Relaxed crystal structures

LuSbO3 (R-3), relaxed in r2SCAN+rVV10:
{"group": "R-3", "cell": {"a": 5.489, "c": 19.834}, "sites": [["Sb", "6c", 0, 0, 0.106], ["Lu", "6c", 0, 0, 0.3329], ["O", "18f", 0.3169, -0.0012, 0.0587]]}

LuSbO3 (P4/nmm), relaxed in r2SCAN+rVV10:
{"group": "P4/nmm", "origin": 2, "cell": {"a": 3.728, "c": 10.163}, "sites": [["Lu", "2c", 0.25, 0.25, 0.1112], ["Sb", "2c", 0.25, 0.25, 0.6381], ["O", "2a", 0.75, 0.25, 0], ["O", "4f", 0.75, 0.25, 0.2719]]}

LuInO3 (R-3), relaxed in r2SCAN+rVV10:
{"group": "R-3", "cell": {"a": 5.563, "c": 14.629}, "sites": [["Lu", "6c", 0, 0, 0.3588], ["In", "6c", 0, 0, 0.1441], ["O", "18f", 0.2988, 0.0055, 0.2496]]}

Lu3SbO6 (R3), relaxed in r2SCAN+rVV10:
{"group": "R3", "cell": {"a": 5.753, "c": 14.438}, "sites": [["Sb", "3a", 0, 0, 0.34], ["Lu", "3a", 0, 0, 0.1225], ["Lu", "3a", 0, 0, 0.6252], ["Lu", "3a", 0, 0, 0.8412], ["O", "9b", 0.2861, 0.0046, 0.2378], ["O", "9b", 0.7049, -0.0392, 0.7321]]}

LuSbO3 (R3m), relaxed in r2SCAN+rVV10:
{"group": "R3m", "cell": {"a": 6.087, "c": 7.698}, "sites": [["Lu", "3a", 0, 0, 0], ["Sb", "3a", 0, 0, 0.3901], ["O", "9b", 0.1869, 0.8131, 0.8936]]}

LuYO3 (R3c), relaxed in r2SCAN+rVV10:
{"group": "R3c", "cell": {"a": 5.698, "c": 14.85}, "sites": [["Lu", "6a", 0, 0, 0], ["Y", "6a", 0, 0, 0.2831], ["O", "18b", 0.0465, 0.3676, 0.0612]]}

LuInO2 (R3m), relaxed in r2SCAN+rVV10:
{"group": "R3m", "cell": {"a": 3.349, "c": 20.231}, "sites": [["In", "3a", 0, 0, 0.015], ["Lu", "3a", 0, 0, 0.4985], ["O", "3a", 0, 0, 0.2089], ["O", "3a", 0, 0, 0.765]]}
